Relaxed surfaces of Pt3AsGa2 (Pnma)

Miller indices refer to the conventional cell with roughly a = 5.7 Å, b = 10.9 Å, c = 6.1 Å. A slab's termination, or an adsorbate's site, needn't be the most stable one. Unless it was free, the lattice is the bulk crystal's, which may come from another functional.

A (031) slab (16 As, 32 Ga and 48 Pt atoms), relaxed in r2SCAN:
96
Lattice="5.6983 0 0 0 21.5985 0 0 0 26.0112" pbc="T T F"
As 3.846 9.063 7.146
As 4.701 19.862 7.146
Ga 3.947 1.841 7.326
Ga 4.6 12.64 7.326
Ga 4.643 5.452 7.525
Ga 3.904 16.251 7.525
Pt 0.011 3.335 8.227
Pt 2.812 7.024 8.165
Pt 5.666 10.476 8.152
Pt 2.838 14.135 8.227
Pt 0.037 17.824 8.165
Pt 2.882 21.275 8.152
Pt 5.682 0.284 8.305
Pt 2.859 3.912 8.292
Pt 5.644 7.584 8.29
Pt 2.865 11.083 8.305
Pt 5.688 14.712 8.292
Pt 2.903 18.383 8.29
As 1.796 1.764 9.097
As 1.053 12.563 9.097
Ga 1.12 5.495 9.167
Ga 1.729 16.294 9.167
Ga 1.74 9.045 9.286
Ga 1.109 19.844 9.286
Ga 4.031 7.244 10.311
Ga 4.517 18.043 10.311
As 4.668 3.63 10.449
Ga 4.526 10.738 10.353
As 3.88 14.429 10.449
Ga 4.022 21.537 10.353
Pt 2.857 5.113 11.226
Pt 5.691 15.912 11.226
Pt 0.012 1.517 11.303
Pt 0.031 8.768 11.345
Pt 2.837 12.316 11.303
Pt 2.818 19.567 11.345
Pt 2.844 2.068 11.428
Pt 0.006 12.867 11.428
Pt 0.013 5.67 11.516
Pt 2.836 16.47 11.516
Pt 2.84 9.26 11.578
Pt 0.009 20.059 11.578
As 1.82 7.104 12.404
As 1.029 17.903 12.404
Ga 1.746 0.059 12.483
Ga 1.181 3.584 12.533
Ga 1.103 10.858 12.483
Ga 1.668 14.383 12.533
Ga 4.517 1.707 13.479
Ga 3.952 5.232 13.529
Ga 4.03 12.506 13.479
Ga 4.596 16.031 13.529
As 4.669 8.987 13.608
As 3.879 19.786 13.608
Pt 5.689 6.831 14.434
Pt 2.858 17.63 14.434
Pt 2.862 10.42 14.495
Pt 5.685 21.219 14.495
Pt 2.855 3.223 14.584
Pt 5.693 14.023 14.584
Pt 5.686 3.775 14.708
Pt 2.88 7.322 14.666
Pt 2.861 14.574 14.708
Pt 5.667 18.122 14.666
Pt 2.841 0.179 14.785
Pt 0.008 10.978 14.785
As 1.031 1.661 15.562
As 1.818 12.461 15.562
Ga 1.677 5.353 15.658
Ga 1.182 8.846 15.7
Ga 1.172 16.152 15.658
Ga 1.668 19.646 15.7
Ga 4.589 7.046 16.725
Ga 3.958 17.845 16.725
Ga 3.969 10.596 16.844
Ga 4.578 21.395 16.844
As 3.902 3.527 16.915
As 4.645 14.327 16.915
Pt 2.839 1.379 17.719
Pt 0.016 5.008 17.706
Pt 2.795 8.507 17.722
Pt 0.01 12.178 17.719
Pt 2.833 15.807 17.706
Pt 0.054 19.306 17.722
Pt 5.687 1.956 17.784
Pt 5.662 9.066 17.846
Pt 2.861 12.755 17.784
Pt 2.886 19.865 17.846
Pt 2.817 5.615 17.859
Pt 0.033 16.414 17.859
Ga 1.794 10.639 18.486
Ga 1.055 21.438 18.486
Ga 1.751 3.45 18.685
Ga 1.098 14.25 18.685
As 0.997 7.028 18.865
As 1.852 17.827 18.865

A (011) slab (8 As, 16 Ga and 24 Pt atoms), relaxed in r2SCAN:
48
Lattice="5.6983 0 0 0 12.7174 0 0 0 23.8406" pbc="T T F"
As 4.495 0.837 7.126
As 4.053 7.196 7.126
Pt 2.765 5.12 7.385
Pt 0.084 11.478 7.385
Ga 1.198 3.177 7.6
Pt 5.622 5.299 7.613
Ga 1.651 9.536 7.6
Pt 2.926 11.658 7.613
Pt 2.825 1.637 8.834
Pt 0.025 7.996 8.834
Ga 4.07 3.913 9.073
Ga 4.477 10.272 9.073
Pt 5.618 1.818 9.312
Pt 2.93 8.176 9.312
Ga 1.591 5.989 9.356
Ga 1.258 12.348 9.356
Ga 3.978 0.507 10.905
As 1.742 2.68 10.892
Pt 0.015 4.614 10.881
Ga 4.569 6.866 10.905
As 1.107 9.038 10.892
Pt 2.834 10.973 10.881
Pt 2.854 4.967 11.297
Pt 5.693 11.326 11.297
Pt 0.005 1.391 12.544
Pt 2.844 7.75 12.544
As 4.591 3.679 12.949
Ga 1.129 5.852 12.936
As 3.956 10.038 12.949
Ga 1.72 12.21 12.936
Pt 2.864 1.744 12.959
Pt 5.683 8.103 12.959
Ga 4.44 0.369 14.484
Pt 2.768 4.541 14.528
Ga 4.107 6.728 14.484
Pt 0.081 10.9 14.528
Ga 1.221 2.446 14.768
Ga 1.628 8.804 14.768
Pt 5.674 4.722 15.007
Pt 2.874 11.08 15.007
Pt 2.773 1.059 16.228
Ga 4.047 3.182 16.24
Pt 0.076 7.418 16.228
Ga 4.501 9.54 16.24
Pt 5.615 1.239 16.456
Pt 2.933 7.598 16.456
As 1.645 5.522 16.714
As 1.204 11.88 16.714

A (010) slab (4 As, 8 Ga and 12 Pt atoms), relaxed in r2SCAN with the first 8 atoms held:
24
Lattice="5.6983 0 0 0 6.1721 0 0 0 23.5069" pbc="T T F"
Pt 0.003 1.196 10.837
Pt 2.853 1.89 10.837
Ga 1.091 3.652 10.766
Ga 3.94 5.606 10.766
As 1.834 0.467 12.67
As 4.683 2.62 12.67
Pt 2.851 4.301 12.67
Pt 0.002 4.957 12.67
As 1.12 3.493 6.972
As 3.969 5.765 6.972
Pt 0.076 1.297 7.332
Pt 2.925 1.789 7.332
Pt 2.813 4.353 8.859
Pt 5.662 4.905 8.859
Ga 1.759 0.495 9.047
Ga 4.609 2.592 9.047
Pt 0.007 1.271 14.606
Pt 2.857 1.815 14.606
Ga 1.123 3.653 14.559
Ga 3.972 5.605 14.559
Ga 1.721 0.406 16.283
Ga 4.57 2.681 16.283
Pt 2.733 4.379 16.316
Pt 5.582 4.88 16.316

A (021) slab (12 As, 24 Ga and 36 Pt atoms), relaxed in r2SCAN:
72
Lattice="5.6983 0 0 0 16.6138 0 0 0 27.2371" pbc="T T F"
As 3.976 5.097 6.902
Pt 2.765 3.13 7.706
Pt 5.624 3.476 7.878
Ga 4.588 8.608 7.902
Pt 5.689 6.36 8.265
Pt 2.906 6.793 8.505
Ga 1.144 1.413 8.56
Ga 3.944 12.118 8.755
As 4.695 15.796 9.019
Pt 2.837 9.926 9.053
Ga 1.658 4.711 9.222
Pt 0.002 10.438 9.236
As 1.105 8.165 9.609
Ga 4.08 2.653 9.709
Pt 0.049 13.597 9.663
Pt 2.923 14.085 9.851
Pt 2.866 0.404 10.192
Ga 1.722 11.883 10.356
Ga 4.528 6.106 10.49
Pt 5.671 0.885 10.755
Pt 0.013 3.966 11.141
Ga 1.173 15.295 11.185
As 3.908 9.752 11.28
Pt 2.846 4.423 11.427
Pt 2.846 7.513 11.729
As 1.829 2.141 11.81
Ga 4.521 13.365 11.809
Pt 0.012 8.009 11.949
Pt 5.697 11.08 12.341
Ga 3.946 0.156 12.55
Ga 1.121 5.841 12.614
Pt 2.845 11.568 12.675
Pt 2.814 14.618 13.148
Ga 1.661 9.321 13.326
As 4.658 3.781 13.406
Pt 5.697 15.104 13.436
Pt 0.001 1.509 13.802
As 1.04 12.832 13.831
Ga 4.037 7.293 13.911
Pt 2.885 1.996 14.089
Pt 2.854 5.046 14.562
Ga 4.577 10.773 14.623
Ga 1.753 16.458 14.687
Pt 0.002 5.534 14.896
Pt 5.686 8.604 15.288
Ga 1.177 3.249 15.428
As 3.87 14.473 15.427
Pt 2.853 9.101 15.508
Pt 2.852 12.191 15.81
As 1.791 6.862 15.957
Ga 4.525 1.318 16.052
Pt 5.685 12.648 16.097
Pt 0.028 15.728 16.482
Ga 1.171 10.508 16.747
Ga 3.976 4.731 16.881
Pt 2.833 16.21 17.045
Pt 2.775 2.529 17.386
Ga 1.618 13.961 17.528
Pt 5.649 3.017 17.574
As 4.593 8.449 17.628
Pt 5.696 6.176 18.001
Ga 4.041 11.903 18.015
As 1.004 0.818 18.218
Pt 2.862 6.688 18.184
Ga 1.755 4.496 18.482
Pt 2.792 9.821 18.732
Ga 4.554 15.2 18.677
Pt 0.009 10.254 18.972
Ga 1.111 8.006 19.335
Pt 0.074 13.137 19.36
Pt 2.933 13.483 19.531
As 1.722 11.516 20.335
